Relaxed structures: Fm-3m ErAs(100) on Fm-3m Al(100)

1 cell of ErAs(100) on 2 of Al(100), with [01-1] along [001]; the film is strained by −2.0% and −2.0% in the plane and +0.7% along its normal. The learned potential PET-MAD placed the film on the substrate, for up to three pairs of terminations. DFT then relaxed up to 6 Å on each side of the interface, with the rest of the substrate held and the rest of the film rigid, and the same atoms of each slab alone.

The interface (12 Al, 5 As and 5 Er atoms), relaxed in r2SCAN+rVV10:
22
Lattice="2.8127 2.8127 0 -2.8127 2.8127 0 0 0 38.4" pbc="T T F"
Al -1.409 4.216 6.883
Al 1.404 4.216 6.883
Al -0.002 2.811 8.912
Al 2.81 2.811 8.912
Al 1.406 1.406 10.926
Al 1.406 4.219 10.926
Al -0.007 0.007 12.98
Al -0.005 2.818 13.042
Al -1.424 1.426 15.012
Al 1.395 1.419 15.015
Al -0.029 0.03 16.84
Al 0.007 2.808 17.201
As -0.288 3.097 19.721
Er 2.519 3.103 19.873
Er -0.264 3.074 22.698
As 2.549 3.073 22.657
As -0.262 3.072 25.544
Er 2.551 3.072 25.544
As -0.263 0.263 28.444
Er -0.262 3.075 28.475
Er 2.548 3.076 31.29
As -0.263 3.076 31.453

The strained slab of Fm-3m ErAs(100) alone (5 As and 5 Er atoms), relaxed in r2SCAN+rVV10:
10
Lattice="2.8127 2.8127 0 -2.8127 2.8127 0 0 0 25.6" pbc="T T F"
As -0.294 3.105 6.974
Er 2.519 3.105 7.144
Er -0.294 3.105 9.907
As 2.519 3.105 9.94
As -0.294 3.105 12.801
Er 2.519 3.105 12.801
As -0.295 0.296 15.702
Er -0.293 3.108 15.733
Er -0.297 0.296 18.548
As -0.295 3.109 18.711
